Relaxed structures: Pm-3m TmAu(110) on Fd-3m ScNi2(110)

2 cells of TmAu(110) on 1 of ScNi2(110), with [1-10] along [1-10]; the film is strained by −2.6% and −2.6% in the plane and +2.8% along its normal. The learned potential PET-MAD placed the film on the substrate, for up to three pairs of terminations. DFT then relaxed up to 6 Å on each side of the interface, with the rest of the substrate held and the rest of the film rigid, and the same atoms of each slab alone.

The interface (10 Au, 20 Ni, 10 Sc and 10 Tm atoms), relaxed in r2SCAN+rVV10:
50
Lattice="4.835 0 0 0 6.8377 0 0 0 38.4" pbc="T T F"
Sc 2.42 3.288 7.571
Sc 0.004 5.26 7.572
Ni 1.206 0.855 7.772
Ni 3.624 0.852 7.775
Ni 4.834 2.69 8.573
Ni 2.416 5.856 8.574
Ni 1.208 4.272 9.881
Ni 3.626 4.276 9.88
Sc 0.005 0.018 9.973
Sc 2.423 1.692 9.972
Ni 0.001 2.577 11.084
Ni 2.418 5.971 11.082
Ni 1.209 0.855 12.293
Ni 3.626 0.855 12.293
Sc 2.418 3.419 12.293
Sc 0 5.128 12.293
Ni 0.004 2.563 13.486
Ni 2.412 5.983 13.484
Sc 2.406 1.714 14.703
Ni 1.207 4.273 14.711
Ni 3.625 4.274 14.694
Sc 0.007 6.828 14.708
Ni 4.815 2.591 15.882
Ni 2.43 5.959 15.881
Ni 1.204 0.859 17.099
Ni 3.62 0.858 17.053
Sc 2.412 3.298 17.234
Sc 4.829 5.26 17.254
Ni 4.798 2.677 18.209
Ni 2.435 5.878 18.207
Tm 3.597 0.865 19.812
Tm 3.596 4.282 20.145
Au 1.088 5.982 20.344
Au 1.274 2.58 20.357
Au 3.571 2.54 22.647
Au 3.601 6.022 22.645
Tm 1.169 0.861 22.677
Tm 1.17 4.282 22.73
Tm 3.587 0.861 25.17
Au 1.169 2.571 25.17
Tm 3.587 4.28 25.17
Au 1.169 5.989 25.17
Tm 1.167 0.866 27.752
Tm 1.167 4.284 27.752
Au 3.585 2.577 28.063
Au 3.585 5.996 28.063
Au 1.164 2.578 30.188
Au 1.164 5.997 30.188
Tm 3.583 0.869 30.588
Tm 3.583 4.287 30.588

The strained slab of Pm-3m TmAu(110) alone (10 Au and 10 Tm atoms), relaxed in r2SCAN+rVV10:
20
Lattice="4.835 0 0 0 6.8377 0 0 0 24" pbc="T T F"
Tm 3.575 0.865 6.93
Tm 3.575 4.284 6.93
Au 1.157 2.574 7.199
Au 1.157 5.993 7.199
Au 3.575 2.575 9.422
Au 3.575 5.994 9.422
Tm 1.158 0.865 9.54
Tm 1.158 4.284 9.54
Tm 3.576 0.864 11.986
Au 1.159 2.573 11.986
Tm 3.576 4.283 11.986
Au 1.159 5.992 11.986
Tm 1.157 0.868 14.568
Tm 1.157 4.287 14.568
Au 3.574 2.58 14.879
Au 3.574 5.999 14.879
Au 1.154 2.58 17.003
Au 1.154 5.999 17.003
Tm 3.572 0.871 17.404
Tm 3.572 4.29 17.404

The interface (10 Au, 20 Ni, 10 Sc and 10 Tm atoms), relaxed in r2SCAN+rVV10:
50
Lattice="4.835 0 0 0 6.8377 0 0 0 38.4" pbc="T T F"
Ni 2.424 6.136 7.261
Sc 2.423 1.778 8.208
Sc 0.004 6.692 8.169
Ni 1.206 4.273 8.419
Ni 3.632 4.278 8.419
Ni 0.001 2.453 9.309
Ni 2.417 5.993 9.514
Ni 1.207 0.861 10.632
Ni 3.628 0.859 10.633
Sc 2.42 3.408 10.657
Sc 0.003 5.122 10.682
Ni 0.001 2.569 11.814
Ni 2.418 6.006 11.88
Sc 0 0 13.041
Sc 2.418 1.709 13.041
Ni 1.209 4.274 13.041
Ni 3.626 4.274 13.041
Ni 2.417 5.99 14.237
Ni 0 2.568 14.275
Ni 1.226 0.872 15.448
Ni 3.608 0.872 15.448
Sc 0 5.042 15.376
Sc 2.418 3.408 15.468
Ni 2.417 5.942 16.61
Ni 4.834 2.556 16.821
Sc 4.834 6.817 17.576
Sc 2.417 1.836 17.924
Ni 1.194 4.326 17.971
Ni 3.639 4.326 17.971
Ni 2.416 6.197 18.92
Tm 0 2.503 20.076
Au 2.417 4.051 20.379
Tm 4.834 5.86 20.466
Au 2.419 1.046 20.761
Au 4.834 0.929 22.871
Tm 2.416 2.691 23.006
Tm 2.416 6.056 22.969
Au 4.834 4.38 23.101
Au 2.417 0.94 25.473
Tm 4.834 2.649 25.473
Au 2.417 4.358 25.473
Tm 4.834 6.068 25.473
Tm 2.415 2.653 28.055
Tm 2.415 6.072 28.055
Au 4.832 0.946 28.367
Au 4.832 4.365 28.367
Au 2.412 0.947 30.491
Au 2.412 4.365 30.491
Tm 4.83 2.656 30.891
Tm 4.83 6.075 30.891

The interface (10 Au, 20 Ni, 10 Sc and 10 Tm atoms), relaxed in r2SCAN+rVV10:
50
Lattice="4.835 0 0 0 6.8377 0 0 0 38.4" pbc="T T F"
Ni 0.003 2.414 7.345
Ni 2.421 6.137 7.347
Sc 2.42 1.799 8.255
Sc 0.002 6.745 8.251
Ni 1.208 4.273 8.467
Ni 3.626 4.275 8.466
Ni 0 2.55 9.622
Ni 2.417 5.996 9.624
Ni 1.21 0.857 10.793
Ni 3.627 0.853 10.793
Sc 2.418 3.414 10.779
Sc 0.001 5.133 10.778
Ni 0 2.559 12.007
Ni 2.418 5.989 12.008
Sc 0.001 0.007 13.195
Sc 2.418 1.7 13.194
Ni 1.206 4.28 13.198
Ni 3.629 4.28 13.198
Ni 0 2.56 14.41
Ni 2.418 5.98 14.438
Sc 2.418 3.498 15.514
Ni 1.202 0.849 15.612
Ni 3.635 0.849 15.612
Sc 0.001 5.103 15.557
Ni 0.001 2.618 16.832
Ni 2.418 6.018 16.977
Sc 2.419 1.867 17.755
Sc 0.001 6.745 17.896
Ni 1.209 4.272 18.119
Ni 3.628 4.272 18.119
Au 0.001 1.986 19.598
Tm 2.419 6.591 20.073
Au 0.001 5.016 20.359
Tm 2.419 3.281 20.55
Tm 0.001 0.444 22.451
Au 2.419 5.604 22.923
Tm 0.001 3.817 22.961
Au 2.419 1.978 23.106
Tm 2.419 0.316 25.366
Au 0.002 2.026 25.366
Tm 2.419 3.735 25.366
Au 0.002 5.445 25.366
Tm 0 0.321 27.948
Tm 0 3.74 27.948
Au 2.418 2.033 28.26
Au 2.418 5.451 28.26
Au 4.832 2.033 30.384
Au 4.832 5.452 30.384
Tm 2.416 0.324 30.784
Tm 2.416 3.743 30.784

The slab of Fd-3m ScNi2(110) alone (20 Ni and 10 Sc atoms), relaxed in r2SCAN+rVV10:
30
Lattice="4.835 0 0 0 6.8377 0 0 0 24" pbc="T T F"
Ni 0.003 2.414 6.718
Ni 2.421 6.137 6.72
Sc 2.42 1.799 7.627
Sc 0.002 6.745 7.623
Ni 1.208 4.273 7.84
Ni 3.626 4.275 7.839
Ni 0 2.55 8.995
Ni 2.417 5.996 8.997
Ni 1.21 0.857 10.165
Ni 3.627 0.853 10.166
Sc 2.418 3.414 10.152
Sc 0.001 5.133 10.151
Ni 0 2.559 11.38
Ni 2.418 5.989 11.381
Sc 0.001 0.017 12.555
Sc 2.418 1.691 12.555
Ni 1.209 4.273 12.564
Ni 3.626 4.274 12.563
Ni 0 2.551 13.785
Ni 2.418 5.995 13.786
Sc 2.418 3.441 14.893
Sc 0 5.106 14.894
Ni 1.209 0.855 14.985
Ni 3.627 0.854 14.985
Ni 0.001 2.471 16.275
Ni 2.418 6.075 16.275
Ni 1.211 4.273 17.142
Ni 3.628 4.274 17.142
Sc 2.419 1.836 17.274
Sc 0.002 6.711 17.275
